Relaxed structures from a DFT study of interstitial F at the 30° Shockley partial in Si (Fd-3m)

They can include metastable forms and reference structures, such as a clean host or a free molecule. Learned potentials proposed many of the starting structures, and made any amorphous part.

The defect in the perfect supercell (FSi576, charge +1), relaxed in r2SCAN:
577
Lattice="20.0042 -18.8602 0 20.0042 18.8602 0 0 0 15.3993" pbc="T T T"
Si 20.004 -16.5 0
Si 22.225 -15.716 0.001
Si 15.558 -13.357 -0.001
Si 22.223 -13.356 0.003
Si 17.78 -12.574 0.001
Si 11.114 -10.213 -0.001
Si 17.781 -10.214 0
Si 24.442 -10.217 0.004
Si 13.336 -9.429 0.001
Si 20.003 -9.431 0.001
Si 26.657 -9.422 0.003
Si 13.337 -7.07 0
Si 20.005 -7.071 -0.001
Si 26.672 -7.064 0.003
Si 8.891 -6.286 0.001
Si 15.559 -6.286 0.001
Si 22.227 -6.288 0
Si 8.891 -3.926 0
Si 15.56 -3.927 0
Si 22.227 -3.928 -0.001
Si 28.893 -3.927 0.001
Si 35.566 -3.924 -0.002
Si 4.444 -3.145 0.001
Si 11.113 -3.141 0.001
Si 17.782 -3.142 0.001
Si 24.449 -3.143 0
Si 31.117 -3.145 -0.001
Si 4.443 -0.787 0
Si 11.114 -0.781 0
Si 17.782 -0.783 0
Si 24.45 -0.784 -0.001
Si 31.118 -0.785 -0.001
Si 37.787 -0.783 -0.001
Si -0.001 0.001 0.001
Si 6.663 -0.003 0.001
Si 13.338 -0.003 0.005
Si 20.004 0.001 0.001
Si 26.672 0 -0.001
Si 33.34 0 0
Si 13.338 2.355 0.006
Si 20.005 2.36 -0.001
Si 26.672 2.359 -0.001
Si 33.34 2.36 -0.001
Si 8.884 3.132 0.013
Si 15.559 3.145 0.003
Si 22.227 3.144 0
Si 28.894 3.143 0
Si 35.562 3.144 0
Si 8.876 5.484 0.023
Si 15.567 5.505 0.005
Si 22.229 5.503 -0.001
Si 28.896 5.503 -0.001
Si 17.787 6.286 0.004
Si 24.45 6.287 0
Si 31.117 6.287 0
Si 24.451 8.647 -0.001
Si 11.129 8.668 0.023
Si 13.345 9.439 0.011
Si 20.004 9.43 0
Si 26.673 9.431 0
Si 20.005 11.789 -0.001
Si 26.673 11.79 0
Si 15.561 12.578 -0.001
Si 22.226 12.573 0.001
Si 22.226 14.931 0
Si 17.783 15.719 0
Si 18.891 -15.717 1.926
Si 18.889 -13.358 1.926
Si 25.552 -13.355 1.927
Si 14.446 -12.573 1.925
Si 21.109 -12.574 1.927
Si 14.447 -10.214 1.924
Si 21.111 -10.215 1.927
Si 27.787 -10.217 1.917
Si 10.002 -9.429 1.925
Si 16.669 -9.43 1.926
Si 23.332 -9.432 1.927
Si 30.011 -9.422 1.936
Si 10.003 -7.07 1.925
Si 16.671 -7.071 1.924
Si 23.338 -7.072 1.924
Si 30.002 -7.064 1.925
Si 12.225 -6.286 1.926
Si 18.893 -6.286 1.925
Si 25.559 -6.283 1.927
Si 32.228 -6.288 1.923
Si 5.557 -3.927 1.925
Si 12.226 -3.926 1.925
Si 18.893 -3.927 1.924
Si 25.56 -3.925 1.926
Si 32.229 -3.928 1.923
Si 7.779 -3.142 1.927
Si 14.449 -3.145 1.927
Si 21.115 -3.143 1.925
Si 27.782 -3.141 1.925
Si 34.451 -3.144 1.924
Si 1.111 -0.784 1.925
Si 7.78 -0.783 1.925
Si 14.45 -0.786 1.928
Si 21.116 -0.784 1.924
Si 27.783 -0.782 1.924
Si 34.452 -0.784 1.924
Si 3.333 0 1.926
Si 10.004 -0.003 1.93
Si 16.671 0.001 1.927
Si 23.338 0 1.925
Si 30.006 0 1.924
Si 36.673 0 1.925
Si 3.333 2.36 1.925
Si 10.007 2.355 1.928
Si 16.671 2.36 1.925
Si 23.339 2.359 1.924
Si 30.006 2.359 1.924
Si 36.673 2.359 1.925
Si 5.554 3.144 1.926
Si 12.228 3.148 1.932
Si 18.894 3.144 1.926
Si 25.561 3.144 1.924
Si 32.228 3.143 1.925
Si 12.221 5.508 1.913
Si 18.899 5.504 1.927
Si 25.562 5.503 1.923
Si 32.229 5.503 1.924
Si 7.77 6.277 1.937
Si 14.445 6.282 1.931
Si 21.119 6.287 1.926
Si 27.784 6.287 1.925
Si 14.457 8.644 1.927
Si 21.117 8.646 1.924
Si 27.785 8.647 1.924
Si 16.675 9.429 1.928
Si 23.339 9.431 1.925
Si 16.671 11.789 1.923
Si 23.339 11.79 1.924
Si 18.893 12.574 1.925
Si 25.561 12.574 1.926
Si 18.893 14.933 1.924
Si 21.115 15.717 1.926
Si 20.003 -16.501 3.85
Si 15.556 -13.357 3.85
Si 11.113 -10.213 3.849
Si 24.45 -10.214 3.849
Si 13.335 -9.43 3.85
Si 26.675 -9.434 3.845
Si 13.337 -7.071 3.849
Si 20.004 -7.071 3.85
Si 26.672 -7.072 3.848
Si 22.226 -6.287 3.85
Si 22.227 -3.928 3.849
Si 28.893 -3.924 3.85
Si 35.563 -3.928 3.849
Si 31.117 -3.144 3.849
Si 4.446 -0.783 3.85
Si 17.783 -0.784 3.85
Si 24.449 -0.783 3.849
Si 31.117 -0.784 3.849
Si 37.785 -0.785 3.849
Si 26.671 0.002 3.85
Si 33.339 0 3.85
Si 6.669 2.362 3.849
Si 20.006 2.359 3.849
Si 26.672 2.361 3.849
Si 33.339 2.359 3.849
Si 22.228 3.144 3.85
Si 28.894 3.144 3.85
Si 15.564 5.505 3.85
Si 22.231 5.503 3.849
Si 28.896 5.503 3.849
Si 11.12 6.281 3.847
Si 24.452 6.287 3.85
Si 31.117 6.287 3.85
Si 24.452 8.647 3.849
Si 13.337 9.427 3.85
Si 26.673 9.431 3.85
Si 13.336 11.788 3.847
Si 20.006 11.79 3.849
Si 26.674 11.79 3.85
Si 15.558 12.572 3.849
Si 22.228 14.933 3.85
Si 17.781 15.717 3.85
Si 22.224 -15.717 3.851
Si 22.221 -13.357 3.851
Si 17.776 -12.573 3.851
Si 24.442 -12.575 3.853
Si 17.779 -10.214 3.85
Si 20 -9.43 3.852
Si 8.891 -6.286 3.851
Si 15.559 -6.288 3.851
Si 28.893 -6.283 3.851
Si 8.892 -3.926 3.85
Si 15.56 -3.929 3.85
Si 4.446 -3.142 3.851
Si 11.115 -3.145 3.852
Si 17.782 -3.143 3.851
Si 24.448 -3.142 3.851
Si 11.116 -0.786 3.852
Si -0.001 0 3.851
Si 6.668 0.002 3.851
Si 13.338 -0.002 3.854
Si 20.005 0 3.85
Si 13.337 2.358 3.85
Si 8.892 3.144 3.851
Si 15.559 3.145 3.852
Si 35.561 3.143 3.85
Si 8.893 5.506 3.853
Si 17.786 6.286 3.853
Si 11.113 8.644 3.852
Si 17.788 8.646 3.85
Si 20.008 9.431 3.851
Si 22.228 12.574 3.85
Si 18.89 -15.717 5.775
Si 18.888 -13.358 5.774
Si 25.56 -13.356 5.774
Si 14.444 -12.573 5.775
Si 21.108 -12.574 5.775
Si 14.446 -10.214 5.774
Si 21.115 -10.214 5.774
Si 27.784 -10.214 5.774
Si 10.002 -9.43 5.775
Si 16.667 -9.43 5.775
Si 23.338 -9.431 5.775
Si 10.003 -7.07 5.775
Si 16.67 -7.072 5.775
Si 23.338 -7.071 5.774
Si 30.005 -7.071 5.773
Si 12.226 -6.288 5.776
Si 18.892 -6.286 5.775
Si 25.561 -6.289 5.774
Si 32.228 -6.289 5.774
Si 5.558 -3.926 5.775
Si 12.227 -3.929 5.775
Si 18.893 -3.927 5.774
Si 25.561 -3.928 5.773
Si 32.229 -3.929 5.773
Si 7.78 -3.142 5.776
Si 14.449 -3.146 5.776
Si 21.115 -3.143 5.775
Si 27.781 -3.14 5.774
Si 34.451 -3.144 5.774
Si 1.112 -0.784 5.774
Si 7.781 -0.782 5.775
Si 14.45 -0.787 5.775
Si 21.116 -0.784 5.774
Si 27.782 -0.781 5.773
Si 34.451 -0.785 5.774
Si 3.334 0.001 5.776
Si 10.003 0.001 5.776
Si 16.671 0.001 5.776
Si 23.337 0.002 5.775
Si 30.005 0 5.774
Si 36.673 0 5.775
Si 3.334 2.361 5.775
Si 10.004 2.361 5.775
Si 16.672 2.36 5.775
Si 23.339 2.361 5.774
Si 30.006 2.36 5.774
Si 36.673 2.359 5.774
Si 5.556 3.144 5.776
Si 12.227 3.145 5.777
Si 18.894 3.144 5.775
Si 25.561 3.145 5.775
Si 32.228 3.144 5.775
Si 12.223 5.507 5.775
Si 18.9 5.503 5.774
Si 25.563 5.504 5.774
Si 32.228 5.503 5.774
Si 7.781 6.285 5.776
Si 14.448 6.285 5.776
Si 21.121 6.287 5.775
Si 27.785 6.287 5.775
Si 14.449 8.646 5.773
Si 21.121 8.646 5.774
Si 27.785 8.647 5.774
Si 10.004 9.427 5.775
Si 16.672 9.429 5.775
Si 23.342 9.431 5.775
Si 16.671 11.789 5.773
Si 23.34 11.79 5.774
Si 18.893 12.574 5.775
Si 25.562 12.575 5.775
Si 18.893 14.933 5.774
Si 21.115 15.717 5.775
Si 20.003 -16.501 7.699
Si 22.225 -15.716 7.701
Si 15.556 -13.357 7.699
Si 22.221 -13.357 7.697
Si 17.777 -12.573 7.7
Si 24.442 -12.575 7.699
Si 11.114 -10.213 7.7
Si 17.779 -10.214 7.699
Si 24.45 -10.214 7.699
Si 13.335 -9.43 7.701
Si 20 -9.43 7.699
Si 26.675 -9.434 7.705
Si 13.337 -7.07 7.7
Si 20.004 -7.071 7.699
Si 26.672 -7.072 7.698
Si 8.891 -6.286 7.7
Si 15.559 -6.288 7.701
Si 22.226 -6.287 7.7
Si 28.893 -6.282 7.697
Si 8.892 -3.926 7.7
Si 15.561 -3.929 7.7
Si 22.227 -3.928 7.698
Si 28.893 -3.924 7.696
Si 35.563 -3.928 7.698
Si 4.446 -3.142 7.7
Si 11.115 -3.145 7.7
Si 17.782 -3.143 7.701
Si 24.448 -3.142 7.698
Si 31.117 -3.144 7.699
Si 4.446 -0.783 7.7
Si 11.116 -0.786 7.698
Si 17.783 -0.784 7.7
Si 24.449 -0.783 7.698
Si 31.117 -0.784 7.698
Si 37.785 -0.784 7.699
Si -0.001 0 7.7
Si 6.668 0.002 7.701
Si 13.338 -0.002 7.699
Si 20.005 0 7.7
Si 26.671 0.002 7.699
Si 33.339 0 7.699
Si 6.669 2.362 7.701
Si 13.337 2.358 7.7
Si 20.006 2.359 7.699
Si 26.672 2.361 7.699
Si 33.34 2.36 7.699
Si 8.892 3.145 7.702
Si 15.559 3.145 7.7
Si 22.228 3.144 7.7
Si 28.894 3.144 7.7
Si 35.561 3.144 7.7
Si 8.894 5.506 7.696
Si 15.565 5.506 7.699
Si 22.232 5.503 7.699
Si 28.896 5.503 7.699
Si 11.121 6.281 7.706
Si 17.787 6.287 7.698
Si 24.452 6.288 7.7
Si 31.117 6.287 7.7
Si 11.114 8.644 7.694
Si 17.788 8.646 7.696
Si 24.452 8.647 7.699
Si 13.337 9.427 7.7
Si 20.009 9.431 7.698
Si 26.673 9.431 7.7
Si 13.336 11.788 7.699
Si 20.006 11.79 7.698
Si 26.674 11.79 7.699
Si 15.558 12.572 7.7
Si 22.228 12.574 7.7
Si 22.228 14.933 7.699
Si 17.781 15.717 7.7
Si 18.891 -15.717 9.625
Si 18.889 -13.357 9.623
Si 25.551 -13.355 9.622
Si 14.446 -12.573 9.626
Si 21.11 -12.574 9.624
Si 14.447 -10.214 9.624
Si 21.111 -10.215 9.621
Si 27.788 -10.217 9.63
Si 10.002 -9.429 9.626
Si 16.669 -9.43 9.626
Si 23.332 -9.432 9.623
Si 30.011 -9.42 9.613
Si 10.003 -7.069 9.625
Si 16.671 -7.071 9.625
Si 23.338 -7.072 9.623
Si 30.002 -7.063 9.621
Si 12.225 -6.286 9.626
Si 18.893 -6.286 9.625
Si 25.559 -6.283 9.622
Si 32.228 -6.287 9.625
Si 5.557 -3.927 9.624
Si 12.226 -3.926 9.625
Si 18.893 -3.927 9.624
Si 25.56 -3.924 9.621
Si 32.229 -3.927 9.623
Si 7.779 -3.142 9.625
Si 14.449 -3.145 9.625
Si 21.116 -3.143 9.625
Si 27.782 -3.141 9.623
Si 34.451 -3.143 9.624
Si 1.111 -0.784 9.624
Si 7.78 -0.782 9.625
Si 14.45 -0.786 9.623
Si 21.116 -0.784 9.624
Si 27.783 -0.782 9.622
Si 34.452 -0.784 9.623
Si 3.333 0.001 9.626
Si 10.004 -0.002 9.623
Si 16.671 0.001 9.625
Si 23.338 0 9.625
Si 30.006 0 9.624
Si 36.673 0 9.624
Si 3.333 2.36 9.625
Si 10.008 2.356 9.622
Si 16.671 2.361 9.624
Si 23.339 2.36 9.624
Si 30.006 2.36 9.623
Si 36.674 2.36 9.624
Si 5.554 3.144 9.627
Si 12.228 3.149 9.622
Si 18.894 3.144 9.625
Si 25.561 3.144 9.625
Si 32.228 3.144 9.625
Si 12.22 5.509 9.638
Si 18.899 5.504 9.622
Si 25.563 5.503 9.624
Si 32.229 5.503 9.624
Si 7.77 6.277 9.615
Si 14.445 6.282 9.62
Si 21.119 6.287 9.623
Si 27.784 6.287 9.625
Si 14.457 8.644 9.62
Si 21.118 8.647 9.624
Si 27.785 8.647 9.624
Si 16.676 9.429 9.621
Si 23.339 9.431 9.625
Si 16.672 11.789 9.623
Si 23.339 11.79 9.624
Si 18.893 12.574 9.624
Si 25.561 12.574 9.625
Si 18.894 14.933 9.623
Si 21.115 15.717 9.625
Si 20.004 -16.5 11.549
Si 15.558 -13.357 11.549
Si 22.224 -13.356 11.546
Si 11.114 -10.213 11.549
Si 17.781 -10.214 11.549
Si 24.442 -10.217 11.544
Si 26.657 -9.421 11.548
Si 13.337 -7.07 11.55
Si 20.005 -7.071 11.549
Si 26.672 -7.064 11.543
Si 22.227 -6.288 11.55
Si 8.892 -3.925 11.55
Si 15.56 -3.927 11.55
Si 22.227 -3.928 11.549
Si 28.893 -3.927 11.545
Si 35.566 -3.923 11.548
Si 24.449 -3.143 11.549
Si 31.117 -3.144 11.55
Si 4.443 -0.787 11.55
Si 17.782 -0.783 11.549
Si 24.45 -0.784 11.548
Si 31.118 -0.785 11.548
Si 37.787 -0.782 11.549
Si 0 0.001 11.55
Si 13.338 -0.002 11.548
Si 26.672 0 11.549
Si 33.34 0 11.549
Si 13.338 2.356 11.544
Si 20.005 2.36 11.549
Si 26.672 2.36 11.549
Si 33.34 2.36 11.549
Si 8.883 3.132 11.54
Si 15.559 3.145 11.549
Si 22.227 3.144 11.55
Si 28.894 3.143 11.55
Si 35.562 3.144 11.55
Si 8.876 5.484 11.524
Si 15.567 5.506 11.543
Si 22.229 5.503 11.549
Si 28.896 5.503 11.549
Si 17.787 6.286 11.546
Si 24.45 6.287 11.55
Si 17.782 8.646 11.549
Si 24.451 8.647 11.549
Si 11.131 8.669 11.522
Si 13.346 9.44 11.538
Si 20.004 9.43 11.55
Si 26.673 9.431 11.55
Si 20.005 11.789 11.548
Si 26.673 11.79 11.549
Si 15.561 12.579 11.549
Si 22.226 12.573 11.55
Si 22.226 14.931 11.549
Si 17.783 15.719 11.549
Si 22.225 -15.716 11.551
Si 17.78 -12.573 11.55
Si 24.445 -12.578 11.556
Si 13.336 -9.429 11.55
Si 20.003 -9.43 11.55
Si 8.891 -6.285 11.55
Si 15.559 -6.286 11.551
Si 28.898 -6.285 11.555
Si 4.443 -3.145 11.55
Si 11.113 -3.141 11.551
Si 17.782 -3.142 11.55
Si 11.114 -0.781 11.55
Si 6.663 -0.003 11.551
Si 20.004 0.001 11.55
Si 6.662 2.355 11.552
Si 11.102 6.294 11.571
Si 31.117 6.287 11.55
Si 13.341 11.798 11.55
Si 18.892 -15.716 13.475
Si 18.892 -13.357 13.474
Si 25.57 -13.353 13.475
Si 14.446 -12.573 13.475
Si 21.114 -12.574 13.475
Si 14.447 -10.214 13.474
Si 21.115 -10.215 13.474
Si 27.754 -10.193 13.473
Si 10.002 -9.429 13.475
Si 16.669 -9.43 13.475
Si 23.337 -9.432 13.475
Si 10.003 -7.069 13.474
Si 16.671 -7.071 13.474
Si 23.339 -7.072 13.473
Si 30.007 -7.084 13.473
Si 12.225 -6.285 13.475
Si 18.893 -6.287 13.475
Si 25.561 -6.287 13.474
Si 32.222 -6.285 13.474
Si 5.557 -3.927 13.474
Si 12.226 -3.925 13.475
Si 18.893 -3.927 13.474
Si 25.561 -3.928 13.473
Si 32.233 -3.927 13.473
Si 7.779 -3.141 13.476
Si 14.448 -3.142 13.476
Si 21.116 -3.143 13.475
Si 27.784 -3.144 13.474
Si 34.453 -3.14 13.474
Si 1.109 -0.786 13.474
Si 7.78 -0.781 13.475
Si 14.448 -0.783 13.475
Si 21.116 -0.784 13.474
Si 27.784 -0.785 13.473
Si 34.453 -0.782 13.473
Si 3.33 -0.002 13.475
Si 10.002 0.009 13.476
Si 16.67 0.002 13.475
Si 23.338 0 13.474
Si 30.006 -0.001 13.474
Si 36.675 0.002 13.475
Si 3.333 2.356 13.474
Si 10.003 2.371 13.474
Si 16.67 2.362 13.474
Si 23.338 2.36 13.473
Si 30.006 2.359 13.473
Si 36.675 2.361 13.474
Si 5.549 3.148 13.476
Si 12.238 3.133 13.477
Si 18.893 3.145 13.475
Si 25.561 3.144 13.474
Si 32.228 3.143 13.475
Si 12.256 5.484 13.474
Si 18.895 5.504 13.473
Si 25.562 5.503 13.473
Si 32.229 5.503 13.474
Si 7.797 6.292 13.475
Si 14.464 6.277 13.475
Si 21.116 6.287 13.475
Si 27.784 6.287 13.475
F 10.002 7.074 13.472
Si 14.441 8.644 13.472
Si 21.117 8.646 13.473
Si 27.785 8.647 13.474
Si 10.002 9.404 13.474
Si 16.664 9.427 13.474
Si 23.339 9.431 13.475
Si 16.67 11.788 13.473
Si 23.339 11.79 13.474
Si 18.892 12.572 13.474
Si 25.561 12.574 13.475
Si 18.892 14.932 13.473
Si 21.114 15.715 13.475
Si 24.444 -12.579 15.395
Si 28.898 -6.284 15.393
Si 6.663 2.355 15.397
Si 11.104 6.293 15.383
Si 17.782 8.646 15.397
Si 13.341 11.797 15.395
